Relaxed structures from a DFT study of one added water molecule (whole or as two hydroxyls) in amorphous In-Ga-Zn oxide (In:Ga:Zn = 2:1:1)

They can include metastable forms and reference structures, such as a clean host or a free molecule. Learned potentials proposed many of the starting structures, and made any amorphous part.

A periodic cell (Ga18H2In36O100Zn18), relaxed in r2SCAN:
174
Lattice="13.1053 0 0 0 13.1053 0 0 0 13.1053" pbc="T T T"
O 4.734 3.692 0.004
O 4.883 11.427 0.098
O 2.087 2.138 0.16
O 9.083 4.382 0.345
O 12.31 1.115 0.366
O 2.175 5.518 0.448
In 2.827 11.112 0.449
Zn 11.804 11.443 0.393
O 6.507 0.537 0.471
H 0.123 3.634 0.485
O 10.552 6.898 0.456
Ga 0.988 0.674 0.567
In 8.513 12.904 0.628
In 11.015 4.864 0.881
In 7.967 6.183 0.907
Ga 9.008 9.722 0.852
In 4.256 5.624 1.011
In 5.939 2.475 1.088
O 7.791 8.324 1.076
O 1.894 9.391 1.213
O 10.341 12.279 1.425
In 0.964 6.937 1.524
O 4.936 8.76 1.615
In 10.931 1.281 1.93
O 6.161 5.762 1.946
O 8.864 1.343 2.019
In 5.443 12.243 2.01
O 12.692 11.338 2.066
In 2.684 2.6 2.171
O 1.624 0.362 2.299
O 4.489 1.371 2.25
O 12.39 5.816 2.252
Ga 0.53 9.87 2.363
O 7.089 10.906 2.379
O 10.932 3.376 2.489
O 12.737 8.329 2.465
O 9.883 9.572 2.496
O 3.587 11.26 2.475
O 0.634 2.918 2.607
In 10.787 7.598 2.593
O 7.058 3.154 2.672
O 3.849 4.292 2.692
O 2.698 7.052 2.69
O 9.223 5.989 2.798
In 6.626 8.878 2.823
In 3.309 9.036 2.923
In 9.041 3.83 3.224
In 10.912 11.341 3.275
Zn 7.692 1.381 3.556
In 12.669 4.31 3.635
O 6.312 0.126 3.703
Zn 2.345 12.074 3.724
O 11.625 0.523 3.763
In 5.852 4.508 3.782
In 0.512 1.171 3.947
Zn 3.071 5.664 3.932
O 1.553 9.932 3.961
Zn 7.645 11.698 4.097
Ga 4.655 1.26 4.162
O 2.728 2.091 4.319
O 4.77 9.137 4.393
O 6.946 7.682 4.457
O 9.434 11.985 4.576
O 10.365 7.812 4.708
O 8.993 2.131 4.801
O 7.832 4.644 4.87
O 4.741 5.82 4.898
In 8.614 6.612 4.936
O 3.956 12.774 4.861
O 11.299 4.95 5.034
O 11.978 10.46 5.016
O 5.479 2.651 5.061
Zn 10.165 0.585 5.162
O 1.673 5.06 5.16
O 1.152 12.681 5.202
Ga 0.354 9.31 5.269
O 0.203 2.768 5.387
Ga 5.147 7.557 5.375
Zn 4.807 10.927 5.354
O 0.274 7.472 5.508
O 6.691 10.773 5.481
Ga 2.043 3.268 5.574
Zn 10.441 9.503 5.737
O 3.092 7.689 6.076
In 11.507 6.735 6.289
In 8.122 3.209 6.442
Ga 1.695 6.528 6.434
In 11.883 3.676 6.591
In 2.901 12.939 6.702
O 3.6 10.977 6.826
In 12.885 12.062 6.758
O 11.05 0.125 6.874
O 9.437 6.499 6.931
O 0.785 10.119 6.916
Zn 4.953 2.43 6.953
O 2.91 2.787 7.068
O 5.785 7.343 7.066
O 9.279 10.126 7.111
Ga 7.513 10.721 7.056
O 10.011 3.174 7.358
O 11.306 8.546 7.369
In 2.667 9.243 7.378
O 6.876 2.055 7.649
O 12.29 5.388 7.734
O 1.162 0.275 7.788
O 7.967 12.368 7.755
O 4.534 0.594 7.925
Zn 5.672 5.659 7.884
O 7.444 4.707 7.959
O 2.209 5.378 8
O 1.083 7.751 8.14
Zn 10.741 1.625 8.188
Zn 6.459 0.267 8.312
In 9.991 11.941 8.324
O 12.468 2.666 8.45
O 4.934 3.934 8.401
Ga 8.835 5.751 8.496
O 6.794 9.838 8.477
Zn 5.484 8.469 8.567
Ga 3.086 3.844 8.685
In 9.64 8.688 8.711
In 12.732 9.233 8.732
O 12.063 11.301 8.653
Ga 0.767 1.597 9
O 3.751 9.121 9.124
Zn 6.667 3.3 9.189
Ga 1.307 6.346 9.282
O 8.212 7.338 9.321
Zn 3.478 0.583 9.577
O 10.011 0.635 9.634
In 11.703 4.426 9.562
O 2.329 2.365 9.665
O 5.475 6.69 9.757
O 9.262 10.54 9.84
O 9.791 5.082 9.903
O 2.527 11.998 9.913
O 11.257 8.327 10.088
Ga 3.62 10.57 10.197
In 7.217 10.743 10.312
O 0.17 5.478 10.411
O 7.185 13.027 10.404
O 0.112 0.75 10.471
O 0.751 9.729 10.497
O 5.228 11.356 10.466
O 3.296 4.612 10.561
O 2.378 7.11 10.639
In 0.526 11.831 10.639
Ga 8.507 1.191 10.662
O 7.781 2.867 10.65
Ga 7.025 7.192 10.746
Ga 4.043 6.278 10.873
O 4.426 1.3 11.101
O 11.321 3.061 11.167
O 6.635 8.923 11.297
In 11.407 0.948 11.496
Zn 8.732 4.395 11.498
Zn 10.072 10.881 11.507
Ga 1.698 8.563 11.569
O 11.707 11.906 11.649
In 3.305 2.891 11.762
In 5.561 12.91 11.823
H 11.949 3.386 11.869
O 7.585 5.983 11.929
O 3.213 9.657 11.886
Zn 1.04 5.435 12.079
In 11.492 7.974 12.078
O 9.425 0.909 12.224
O 4.631 6.926 12.474
O 0.42 7.624 12.579
In 5.191 8.991 12.749
O 8.358 11.041 12.696
O 1.34 12.227 12.706
O 10.661 9.678 12.936
O 12.747 4.206 12.966

A periodic cell (Ga18H2In36O100Zn18), relaxed in HSE06:
174
Lattice="13.1053 0 0 0 13.1053 0 0 0 13.1053" pbc="T T T"
O 4.862 11.473 0.109
O 2.092 2.153 0.174
O 9.099 4.414 0.327
O 12.314 1.118 0.373
O 2.187 5.55 0.448
Zn 11.772 11.445 0.421
O 6.522 0.534 0.478
H 0.1 3.65 0.481
O 10.582 6.921 0.468
In 2.841 11.112 0.467
Ga 0.991 0.691 0.592
In 8.537 12.947 0.621
In 11.011 4.895 0.895
In 7.961 6.178 0.892
Ga 9.002 9.73 0.871
In 4.273 5.569 0.967
In 5.907 2.441 1.093
O 7.809 8.309 1.089
O 1.891 9.422 1.222
In 0.96 6.936 1.53
O 10.334 12.308 1.457
O 4.922 8.773 1.592
In 10.949 1.291 1.945
O 6.157 5.752 1.918
O 8.886 1.392 1.999
In 5.454 12.205 2.012
O 12.669 11.325 2.09
O 4.465 1.372 2.249
In 2.67 2.601 2.191
O 1.608 0.371 2.322
O 12.405 5.81 2.254
O 12.724 8.328 2.424
Ga 0.521 9.866 2.373
O 7.059 10.861 2.413
O 10.921 3.391 2.477
O 9.887 9.577 2.502
O 3.592 11.255 2.489
O 0.629 2.913 2.627
O 7.033 3.148 2.644
In 10.783 7.611 2.594
O 3.842 4.294 2.665
O 2.638 7.092 2.731
O 9.23 5.972 2.779
In 6.607 8.84 2.8
In 3.302 9.043 2.918
In 9.013 3.805 3.174
In 10.899 11.334 3.29
Zn 7.692 1.371 3.531
In 12.646 4.298 3.619
O 6.306 0.119 3.672
Zn 2.339 12.083 3.726
O 11.636 0.555 3.77
In 5.845 4.497 3.761
Zn 3.077 5.678 3.909
In 0.514 1.179 3.975
O 1.538 9.925 3.964
Ga 4.648 1.251 4.149
Zn 7.625 11.668 4.114
O 2.718 2.095 4.323
O 6.965 7.68 4.443
O 4.769 9.116 4.377
O 9.417 12.017 4.542
O 10.365 7.79 4.703
O 8.976 2.133 4.777
O 7.826 4.63 4.831
O 4.756 5.832 4.854
In 8.622 6.587 4.901
O 3.95 12.779 4.867
O 5.454 2.652 5.034
O 11.345 4.948 5.044
O 11.954 10.43 5.017
Zn 10.168 0.597 5.156
O 1.705 5.065 5.163
O 1.139 12.682 5.216
Ga 0.347 9.312 5.279
O 0.211 2.773 5.403
Ga 5.171 7.55 5.359
Zn 4.794 10.902 5.353
O 0.27 7.478 5.549
O 6.675 10.784 5.519
Ga 2.043 3.276 5.575
Zn 10.448 9.46 5.775
O 3.09 7.692 6.107
In 11.506 6.719 6.295
In 8.143 3.222 6.416
Ga 1.708 6.52 6.425
In 11.895 3.677 6.597
In 2.897 12.916 6.697
O 3.568 10.96 6.808
In 12.883 12.066 6.778
O 11.049 0.114 6.868
Zn 4.943 2.45 6.935
O 9.443 6.423 6.874
O 0.77 10.123 6.921
O 2.912 2.814 7.069
O 5.778 7.343 7.055
O 9.277 10.113 7.136
Ga 7.514 10.7 7.076
O 10.024 3.14 7.31
O 11.28 8.501 7.414
In 2.638 9.239 7.389
O 6.878 2.069 7.602
O 12.282 5.375 7.742
O 1.175 0.268 7.79
O 7.959 12.346 7.775
O 4.524 0.59 7.906
O 7.461 4.705 7.945
Zn 5.696 5.661 7.886
O 2.202 5.394 8.009
Zn 10.755 1.616 8.181
O 1.068 7.784 8.182
Zn 6.457 0.281 8.251
In 9.982 11.942 8.32
O 4.935 3.942 8.4
O 12.474 2.66 8.454
Ga 8.86 5.748 8.469
O 6.784 9.828 8.492
Zn 5.463 8.467 8.552
O 12.015 11.274 8.61
Ga 3.087 3.852 8.684
In 12.718 9.247 8.746
In 9.653 8.719 8.77
Ga 0.771 1.588 9
O 3.743 9.148 9.115
Zn 6.687 3.294 9.159
Ga 1.304 6.36 9.286
O 8.244 7.334 9.307
Zn 3.487 0.588 9.572
O 10.012 0.628 9.623
In 11.725 4.423 9.567
O 2.328 2.366 9.662
O 5.484 6.699 9.756
O 9.808 5.064 9.871
O 9.243 10.56 9.862
O 2.538 12.003 9.943
O 11.26 8.377 10.136
Ga 3.628 10.577 10.208
In 7.202 10.749 10.303
O 0.175 5.486 10.41
O 7.188 13.02 10.428
O 0.109 0.725 10.458
O 0.756 9.752 10.51
O 5.233 11.35 10.498
Ga 8.515 1.181 10.649
O 7.796 2.857 10.627
O 3.306 4.597 10.566
O 2.391 7.111 10.637
Ga 7.043 7.203 10.726
In 0.57 11.84 10.722
Ga 4.048 6.265 10.858
O 4.418 1.286 11.115
O 11.357 3.049 11.155
O 6.641 8.923 11.307
In 11.424 0.946 11.498
Zn 8.732 4.4 11.477
Zn 10.065 10.904 11.527
Ga 1.705 8.566 11.556
O 11.723 11.912 11.67
In 3.305 2.874 11.759
In 5.569 12.917 11.832
H 11.951 3.39 11.869
O 7.6 6.001 11.913
O 3.224 9.649 11.893
Zn 1.029 5.452 12.09
In 11.514 8.011 12.113
O 9.446 0.904 12.202
O 4.642 6.893 12.46
O 0.434 7.638 12.576
In 5.173 8.942 12.728
O 8.37 11.064 12.749
O 1.372 12.248 12.739
O 12.727 4.226 12.969
O 10.654 9.694 12.95
O 4.747 3.663 13.088

A periodic cell (Ga18H2In36O100Zn18), relaxed in r2SCAN:
174
Lattice="13.1053 0 0 0 13.1053 0 0 0 13.1053" pbc="T T T"
O 4.91 11.322 0.054
O 2.275 1.941 0.319
O 2.456 5.747 0.284
O 10.508 6.793 0.328
O 8.988 4.363 0.377
In 11.1 4.696 0.419
In 2.811 10.987 0.415
Zn 11.76 11.469 0.42
O 12.419 1.181 0.499
In 8.57 0.031 0.606
O 6.482 0.5 0.552
Ga 1.044 0.57 0.703
In 4.482 5.574 0.765
In 8.065 6.33 0.778
Ga 8.939 9.863 0.91
In 5.667 2.379 1.044
O 7.761 8.411 1.001
O 1.837 9.302 1.23
In 1.061 6.956 1.293
O 12.736 5.42 1.538
O 4.854 8.587 1.544
O 10.353 12.428 1.497
O 6.275 5.758 1.844
In 5.441 12.15 2.001
In 11.034 1.343 2.066
O 8.946 1.567 2.064
O 12.646 11.195 2.062
O 4.404 1.215 2.29
In 2.648 2.495 2.325
O 10.939 3.487 2.303
O 12.653 8.107 2.387
Ga 0.433 9.689 2.377
O 7.025 10.78 2.433
O 3.567 11.179 2.422
O 1.529 0.28 2.469
O 6.887 3.054 2.537
In 8.867 3.827 2.536
O 3.934 4.197 2.504
In 10.643 7.682 2.494
O 9.842 9.638 2.507
O 9.226 6.077 2.699
O 0.622 2.831 2.838
In 6.545 8.755 2.771
O 2.389 7.106 2.897
In 3.267 8.977 2.908
In 12.619 4.444 3.348
In 10.93 11.371 3.301
Zn 7.639 1.424 3.559
O 6.331 0.064 3.67
In 5.878 4.477 3.712
Zn 3.11 5.56 3.652
Zn 2.295 11.983 3.704
O 11.601 0.481 3.887
O 1.496 9.918 3.939
Zn 7.62 11.626 4.096
In 0.48 1.143 4.156
Ga 4.683 1.141 4.185
O 4.793 9.102 4.33
O 2.759 2.013 4.421
O 6.955 7.593 4.408
O 7.913 4.518 4.596
O 9.415 11.806 4.64
O 10.329 7.844 4.675
O 4.703 5.8 4.756
In 8.648 6.498 4.824
O 3.928 12.662 4.841
O 8.847 1.824 4.954
O 5.49 2.608 4.986
O 1.731 4.993 4.972
O 11.627 5.068 5.001
O 11.957 10.44 5.014
Zn 10.083 0.436 5.259
Ga 5.144 7.509 5.315
Ga 0.361 9.381 5.331
O 1.133 12.596 5.289
Zn 4.746 10.834 5.361
Ga 2.035 3.257 5.588
O 0.354 7.526 5.593
O 6.631 10.9 5.588
O 0.277 2.619 5.702
Zn 10.363 9.564 5.708
Ga 1.851 6.455 6.138
O 3.165 7.712 6.099
In 11.53 6.837 6.247
In 8.16 3.209 6.306
In 11.996 3.804 6.636
In 2.836 12.842 6.687
O 9.515 6.293 6.794
O 3.549 10.888 6.848
Zn 4.915 2.549 6.867
In 12.853 12.115 6.87
O 10.998 0.127 6.973
O 5.837 7.338 6.976
O 0.74 10.195 6.969
O 2.971 2.933 7.071
Ga 7.527 10.692 7.09
O 10.079 3.259 7.217
O 9.329 10.294 7.153
O 11.215 8.584 7.379
O 6.841 2.062 7.533
In 2.569 9.179 7.473
O 1.135 0.349 7.837
O 4.435 0.621 7.808
O 7.483 4.658 7.836
O 2.085 5.433 7.836
Zn 5.761 5.678 7.832
Zn 6.307 0.264 7.91
O 12.31 5.539 7.86
O 7.762 12.24 8.125
Zn 10.685 1.74 8.158
O 0.998 7.954 8.32
O 4.95 4.009 8.374
Ga 8.909 5.656 8.405
Zn 5.468 8.475 8.462
O 6.991 9.612 8.461
In 9.981 12.019 8.463
O 12.414 2.78 8.62
Ga 3.087 3.972 8.661
In 9.552 8.758 8.74
In 12.616 9.328 8.799
O 12.06 11.404 8.777
Ga 0.776 6.256 8.858
Ga 0.757 1.677 9.042
Zn 6.66 3.272 9.086
O 3.803 9.152 9.131
O 8.303 7.223 9.265
Zn 3.494 0.579 9.538
O 2.363 2.414 9.622
O 5.537 6.733 9.628
O 9.999 0.774 9.651
In 11.664 4.41 9.824
O 9.695 4.844 9.864
O 9.287 10.589 9.907
O 2.477 12.031 9.912
O 11.175 8.355 10.093
In 7.199 10.868 10.143
Ga 3.622 10.633 10.168
O 5.215 11.504 10.288
O 0.09 5.629 10.418
O 3.293 4.682 10.505
O 0.669 9.845 10.539
O 0.105 0.887 10.563
O 7.645 2.836 10.632
O 2.378 7.115 10.576
Ga 8.518 1.233 10.712
Ga 4.069 6.393 10.712
Ga 7.043 7.264 10.66
In 0.461 11.925 10.685
O 7.392 12.917 10.851
O 4.372 1.244 11.121
O 6.708 9.019 11.223
Ga 1.685 8.588 11.4
Zn 8.519 4.36 11.477
Zn 10.013 10.987 11.601
In 11.485 1.19 11.682
In 3.195 2.856 11.687
Zn 1.547 5.59 11.706
O 11.629 12.085 11.722
O 11.575 3.474 11.784
O 7.651 6.059 11.847
O 3.221 9.664 11.826
H 13.02 3.517 11.926
In 5.561 12.886 11.854
O 0.935 3.646 12.117
In 11.494 8.031 12.077
O 9.497 1.25 12.287
O 4.881 6.941 12.266
O 0.418 7.731 12.484
In 5.259 9.009 12.701
O 1.321 12.174 12.764
O 4.763 3.662 12.885
O 8.409 11.209 12.855
H 1.101 3.204 12.976
O 10.632 9.71 12.972

A periodic cell (Ga18H2In36O100Zn18), relaxed in HSE06:
174
Lattice="13.1053 0 0 0 13.1053 0 0 0 13.1053" pbc="T T T"
O 4.89 11.345 0.065
O 2.233 1.987 0.333
O 2.454 5.742 0.276
O 10.537 6.792 0.316
O 8.988 4.383 0.362
In 11.097 4.703 0.405
In 2.813 10.992 0.43
Zn 11.733 11.458 0.44
O 12.408 1.178 0.52
In 8.574 0.03 0.612
O 6.486 0.493 0.555
Ga 1.037 0.586 0.731
In 4.469 5.542 0.76
In 8.04 6.325 0.767
Ga 8.961 9.843 0.894
O 7.788 8.396 1.022
In 5.663 2.353 1.055
O 1.84 9.321 1.237
In 1.06 6.939 1.284
O 12.736 5.404 1.524
O 4.869 8.635 1.538
O 10.346 12.433 1.518
O 6.263 5.745 1.821
In 5.44 12.131 2.002
In 11.021 1.337 2.078
O 8.942 1.573 2.058
O 12.631 11.168 2.072
O 4.377 1.23 2.279
In 2.635 2.519 2.337
O 10.921 3.484 2.277
O 12.653 8.088 2.368
Ga 0.43 9.671 2.382
O 3.563 11.186 2.431
O 1.51 0.292 2.49
O 6.887 3.064 2.516
In 8.857 3.831 2.491
O 3.921 4.207 2.505
In 10.644 7.675 2.486
O 9.862 9.625 2.487
O 7.006 10.779 2.459
O 9.227 6.071 2.676
In 6.551 8.764 2.76
O 0.622 2.843 2.879
O 2.407 7.114 2.86
In 3.27 8.983 2.897
In 12.579 4.433 3.317
In 10.921 11.351 3.304
O 6.315 0.077 3.642
Zn 7.628 1.444 3.564
In 5.873 4.468 3.699
Zn 3.116 5.583 3.663
Zn 2.282 11.99 3.711
O 11.605 0.504 3.886
O 1.49 9.904 3.94
Zn 7.599 11.638 4.116
Ga 4.664 1.144 4.167
In 0.475 1.153 4.178
O 4.785 9.094 4.325
O 2.752 2.021 4.421
O 6.975 7.616 4.397
O 7.913 4.513 4.579
O 9.411 11.812 4.619
O 4.734 5.818 4.727
O 10.326 7.812 4.662
In 8.645 6.489 4.795
O 3.917 12.673 4.843
O 8.821 1.798 4.978
O 5.469 2.613 4.958
O 1.773 5 4.996
O 11.667 5.052 4.999
O 11.936 10.38 4.974
Zn 10.09 0.428 5.254
Ga 5.167 7.514 5.304
Ga 0.351 9.373 5.328
O 1.117 12.609 5.314
Zn 4.733 10.827 5.363
Ga 2.041 3.261 5.594
O 0.353 7.522 5.622
O 6.613 10.937 5.619
O 0.293 2.614 5.736
Zn 10.369 9.528 5.727
O 3.157 7.712 6.122
Ga 1.855 6.452 6.157
In 11.525 6.822 6.234
In 8.19 3.224 6.297
In 12.007 3.8 6.638
In 2.841 12.845 6.683
O 9.52 6.257 6.757
O 3.506 10.886 6.825
Zn 4.919 2.571 6.852
In 12.875 12.13 6.917
O 11.01 0.108 6.972
O 5.823 7.348 6.975
O 0.716 10.19 6.965
O 2.985 2.951 7.073
Ga 7.522 10.685 7.104
O 10.102 3.232 7.194
O 9.316 10.264 7.162
O 11.209 8.551 7.397
O 6.84 2.087 7.497
In 2.545 9.181 7.469
O 4.439 0.607 7.801
O 7.502 4.667 7.831
O 12.304 5.53 7.847
Zn 5.783 5.692 7.844
Zn 6.329 0.283 7.854
O 1.159 0.352 7.859
O 2.074 5.434 7.854
O 7.773 12.246 8.108
Zn 10.706 1.722 8.156
O 4.956 4.026 8.379
Ga 8.923 5.674 8.387
O 0.992 7.963 8.356
In 9.972 12.012 8.449
Zn 5.439 8.482 8.459
O 6.944 9.64 8.475
O 12.419 2.779 8.637
Ga 3.096 3.977 8.665
Ga 0.744 6.254 8.841
In 9.579 8.771 8.766
In 12.616 9.336 8.805
O 12.034 11.385 8.763
Ga 0.763 1.676 9.063
Zn 6.679 3.274 9.064
O 3.776 9.181 9.117
O 8.317 7.245 9.247
Zn 3.508 0.579 9.535
O 9.979 0.755 9.63
O 2.368 2.419 9.63
O 5.541 6.751 9.641
In 11.67 4.396 9.836
O 9.717 4.868 9.841
O 9.269 10.595 9.905
O 2.479 12.043 9.945
O 11.186 8.39 10.116
In 7.186 10.87 10.148
Ga 3.615 10.64 10.178
O 5.212 11.492 10.32
O 0.078 5.635 10.408
O 3.309 4.675 10.518
O 0.682 9.861 10.54
O 0.088 0.873 10.564
O 7.673 2.829 10.608
O 2.399 7.116 10.599
Ga 7.059 7.284 10.649
Ga 8.52 1.215 10.705
Ga 4.08 6.386 10.726
In 0.487 11.93 10.741
O 7.383 12.909 10.858
O 4.366 1.229 11.141
O 6.7 9.021 11.242
Ga 1.689 8.59 11.394
Zn 8.526 4.372 11.451
Zn 10.02 10.994 11.591
In 11.493 1.183 11.708
In 3.216 2.847 11.689
Zn 1.557 5.579 11.685
O 11.646 12.084 11.739
O 11.556 3.473 11.787
O 7.669 6.079 11.831
O 3.223 9.668 11.834
H 13.034 3.515 11.93
In 5.561 12.881 11.864
O 0.931 3.642 12.101
In 11.513 8.033 12.085
O 9.505 1.214 12.275
O 4.879 6.925 12.286
O 0.427 7.748 12.488
In 5.227 8.993 12.685
O 1.348 12.201 12.791
H 1.14 3.156 12.93
O 4.764 3.633 12.901
O 8.431 11.211 12.876
O 10.635 9.704 12.954
